Relaxed structures: Mg5P8

In Mg5P8, one Mg atom in 10 (site 3 of 3) was replaced by Ca or Sc. All runs used one cell of 26 atoms, in which the atoms and the lattice relaxed.

Mg5P8 (C2/m), relaxed in r2SCAN:
{"group": "C2/m", "cell": {"a": 6.419, "b": 11.105, "c": 7.027, "beta": 107.73}, "sites": [["Mg", "2a", 0, 0, 0], ["Mg", "4g", 0, 0.3309, 0], ["Mg", "4h", 0, 0.1665, 0.5], ["P", "4i", 0.054, 0.5, 0.6677], ["P", "4i", 0.2423, 0.5, 0.2555], ["P", "8j", 0.2418, 0.3386, 0.7464]]}

Mg5P8 (C2/m), relaxed in PBEsol:
{"group": "C2/m", "cell": {"a": 6.377, "b": 11.026, "c": 6.997, "beta": 107.57}, "sites": [["Mg", "2a", 0, 0, 0], ["Mg", "4g", 0, 0.3307, 0], ["Mg", "4h", 0, 0.1665, 0.5], ["P", "4i", 0.0544, 0.5, 0.6684], ["P", "4i", 0.2452, 0.5, 0.2547], ["P", "8j", 0.2433, 0.3368, 0.7458]]}

Mg5P8 (C2/m), relaxed in HSE06:
{"group": "C2/m", "cell": {"a": 6.406, "b": 11.079, "c": 7.018, "beta": 107.64}, "sites": [["Mg", "2a", 0, 0, 0], ["Mg", "4g", 0, 0.3317, 0], ["Mg", "4h", 0, 0.1667, 0.5], ["P", "4i", 0.0535, 0.5, 0.6664], ["P", "4i", 0.2427, 0.5, 0.2562], ["P", "8j", 0.2412, 0.3386, 0.7461]]}

Mg5P8 (C2/m), relaxed in HISS:
{"group": "C2/m", "cell": {"a": 6.407, "b": 11.08, "c": 7.005, "beta": 107.69}, "sites": [["Mg", "2a", 0, 0, 0], ["Mg", "4g", 0, 0.3325, 0], ["Mg", "4h", 0, 0.1669, 0.5], ["P", "4i", 0.0529, 0.5, 0.6652], ["P", "4i", 0.2413, 0.5, 0.2574], ["P", "8j", 0.2397, 0.3399, 0.7466]]}

Ca substituting for Mg (site 3 of 3) in Mg5P8 (C2/m), 1 in 10, relaxed in r2SCAN:
26
Lattice="6.4829 0 0.0021 -1.0835 -5.6103 -6.7382 -1.0835 5.6103 -6.7382" pbc="T T T"
P 2.069 -0.014 -11.736
P -0.005 0.014 -11.233
Mg 3.237 -1.831 -10.106
Mg 3.237 1.884 -10.106
P -0.004 0.014 -8.981
P 4.405 -0.014 -8.476
P 1.022 1.823 -8.457
P 4.13 -3.783 -8.379
P 1.112 -1.712 -8.383
P 4.289 3.817 -8.442
Mg 5.386 -1.898 -6.756
Mg -1.023 1.849 -6.759
Mg 5.337 -5.565 -6.728
Mg 2.097 -3.761 -6.716
Mg 2.221 0.046 -6.746
Mg 2.171 3.712 -6.717
P -0.09 -0.132 -5.077
P 3.427 1.827 -5.094
P -0.038 3.899 -5.092
P 0.053 -3.788 -5.018
P 3.269 -1.793 -5.031
P 4.344 -0.024 -4.496
Mg 1.079 -1.895 -3.369
Ca 1.079 1.87 -3.369
P 4.297 -0.024 -2.239
P 2.248 -0.132 -1.66

Ca substituting for Mg (site 3 of 3) in Mg5P8 (C2/m), 1 in 10, relaxed in PBEsol:
26
Lattice="6.4318 0 0.0051 -1.078 -5.5656 -6.7129 -1.078 5.5656 -6.7129" pbc="T T T"
P 2.068 -0.018 -11.698
P -0.012 0.013 -11.195
Mg 3.207 -1.817 -10.066
Mg 3.207 1.866 -10.066
P -0.006 0.013 -8.942
P 4.097 -3.731 -8.354
P 1.119 -1.714 -8.352
P 4.346 -0.018 -8.433
P 1.023 1.831 -8.434
P 4.267 3.768 -8.411
Mg 5.297 -5.509 -6.708
Mg 2.071 -3.723 -6.69
Mg 5.337 -1.899 -6.733
Mg 2.195 0.057 -6.71
Mg -1.011 1.843 -6.734
Mg 2.154 3.667 -6.685
P -0.068 -0.137 -5.066
P 3.395 1.835 -5.065
P -0.059 3.852 -5.072
P 0.037 -3.735 -4.99
P 3.225 -1.798 -5.007
P 4.309 -0.027 -4.481
Mg 1.069 -1.876 -3.355
Ca 1.069 1.855 -3.355
P 4.261 -0.027 -2.224
P 2.206 -0.137 -1.645

Ca substituting for Mg (site 3 of 3) in Mg5P8 (C2/m), 1 in 10, relaxed in HSE06:
26
Lattice="6.4692 0 0.0041 -1.0833 -5.602 -6.7359 -1.0833 5.602 -6.7359" pbc="T T T"
P 2.062 -0.019 -11.722
P -0.009 0.014 -11.219
Mg 3.227 -1.829 -10.101
Mg 3.227 1.885 -10.101
P -0.006 0.014 -8.987
P 4.392 -0.019 -8.479
P 1.012 1.82 -8.458
P 4.107 -3.779 -8.376
P 1.111 -1.701 -8.378
P 4.278 3.816 -8.439
Mg 5.369 -1.887 -6.754
Mg -1.017 1.831 -6.756
Mg 5.317 -5.549 -6.721
Mg 2.085 -3.771 -6.713
Mg 2.22 0.053 -6.745
Mg 2.169 3.715 -6.712
P -0.091 -0.139 -5.071
P 3.43 1.823 -5.09
P -0.043 3.901 -5.092
P 0.056 -3.782 -5.012
P 3.259 -1.786 -5.027
P 4.335 -0.025 -4.483
Mg 1.076 -1.895 -3.367
Ca 1.076 1.871 -3.367
P 4.286 -0.025 -2.246
P 2.242 -0.139 -1.662

Ca substituting for Mg (site 3 of 3) in Mg5P8 (C2/m), 1 in 10, relaxed in HISS:
26
Lattice="6.472 0 0.0029 -1.0826 -5.6053 -6.7256 -1.0826 5.6053 -6.7256" pbc="T T T"
P 2.053 -0.018 -11.696
P -0.006 0.015 -11.193
Mg 3.23 -1.831 -10.086
Mg 3.23 1.889 -10.086
P -0.006 0.015 -8.982
P 4.407 -0.018 -8.476
P 4.108 -3.798 -8.364
P 1.098 -1.691 -8.367
P 1.004 1.807 -8.443
P 4.27 3.831 -8.427
Mg 5.317 -5.559 -6.706
Mg 2.09 -3.785 -6.706
Mg 5.374 -1.874 -6.74
Mg 2.226 0.047 -6.741
Mg -1.019 1.82 -6.744
Mg 2.169 3.732 -6.706
P -0.104 -0.132 -5.054
P 3.435 1.808 -5.083
P -0.028 3.915 -5.083
P 0.067 -3.798 -5.006
P 3.273 -1.774 -5.02
P 4.337 -0.024 -4.467
Mg 1.077 -1.897 -3.362
Ca 1.077 1.874 -3.362
P 4.289 -0.024 -2.254
P 2.257 -0.132 -1.67

Sc substituting for Mg (site 3 of 3) in Mg5P8 (C2/m), 1 in 10, relaxed in r2SCAN:
26
Lattice="6.4424 0 -0.0009 -1.0737 -5.5639 -6.6563 -1.0737 5.5639 -6.6563" pbc="T T T"
P 2.093 0.01 -11.624
P 0.022 0.019 -11.106
Mg 3.221 -1.831 -9.985
Mg 3.221 1.847 -9.985
P -0.022 0.019 -8.864
P 4.271 -3.762 -8.368
P 1.03 -1.8 -8.36
P 4.349 0.01 -8.346
P 1.038 1.798 -8.325
P 4.25 3.752 -8.334
Mg 2.151 -3.674 -6.66
Mg 5.359 -1.883 -6.675
Mg 5.365 1.89 -6.654
Mg -1.068 5.554 -6.664
Mg 2.142 -0.01 -6.649
Mg 2.158 3.681 -6.638
P 0.036 -3.766 -4.988
P 3.266 -1.812 -4.979
P 0.043 3.763 -4.953
P -0.061 0.005 -4.945
P 3.245 1.802 -4.946
P 4.295 -0.016 -4.448
Mg 1.074 -1.872 -3.328
Sc 1.074 1.851 -3.328
P 4.295 -0.016 -2.209
P 2.208 0.005 -1.711

Sc substituting for Mg (site 3 of 3) in Mg5P8 (C2/m), 1 in 10, relaxed in PBEsol:
26
Lattice="6.3993 0 0.0035 -1.0711 -5.5232 -6.6355 -1.0711 5.5232 -6.6355" pbc="T T T"
P 2.093 0.012 -11.594
P 0.015 0.02 -11.073
Mg 3.193 -1.817 -9.951
Mg 3.193 1.831 -9.951
P -0.029 0.02 -8.831
P 4.254 -3.719 -8.346
P 1.021 -1.808 -8.345
P 4.293 0.012 -8.307
P 1.04 1.802 -8.301
P 4.228 3.703 -8.313
Mg 2.134 -3.641 -6.643
Mg 5.319 -1.869 -6.647
Mg 2.115 -0.016 -6.623
Mg 5.323 1.882 -6.622
Mg 2.138 3.654 -6.619
Mg -1.058 5.507 -6.647
P 0.017 -3.722 -4.968
P 3.228 -1.82 -4.953
P -0.047 0.011 -4.93
P 3.203 1.805 -4.92
P 0.036 3.715 -4.924
P 4.259 -0.015 -4.435
Mg 1.064 -1.856 -3.317
Sc 1.064 1.834 -3.317
P 4.269 -0.015 -2.196
P 2.176 0.011 -1.704

Sc substituting for Mg (site 3 of 3) in Mg5P8 (C2/m), 1 in 10, relaxed in HSE06:
26
Lattice="6.427 0 0.0045 -1.0767 -5.5475 -6.6578 -1.0767 5.5475 -6.6578" pbc="T T T"
P 2.078 0.009 -11.624
P 0.011 0.016 -11.098
Mg 3.205 -1.822 -9.983
Mg 3.205 1.84 -9.983
P -0.027 0.016 -8.874
P 4.253 -3.748 -8.375
P 1.017 -1.796 -8.367
P 4.332 0.009 -8.342
P 1.027 1.791 -8.328
P 4.234 3.741 -8.339
Mg 2.143 -3.666 -6.656
Mg 5.337 -1.873 -6.67
Mg 5.344 1.881 -6.652
Mg 2.126 -0.01 -6.642
Mg 2.15 3.675 -6.639
P 0.033 -3.757 -4.985
P 3.253 -1.806 -4.97
P -0.067 0.008 -4.944
P 3.234 1.799 -4.933
P 0.043 3.751 -4.946
P 4.275 -0.013 -4.436
Mg 1.068 -1.868 -3.328
Sc 1.068 1.839 -3.328
P 4.288 -0.013 -2.215
P 2.204 0.008 -1.712
Mg 0.011 -0.01 -0.014
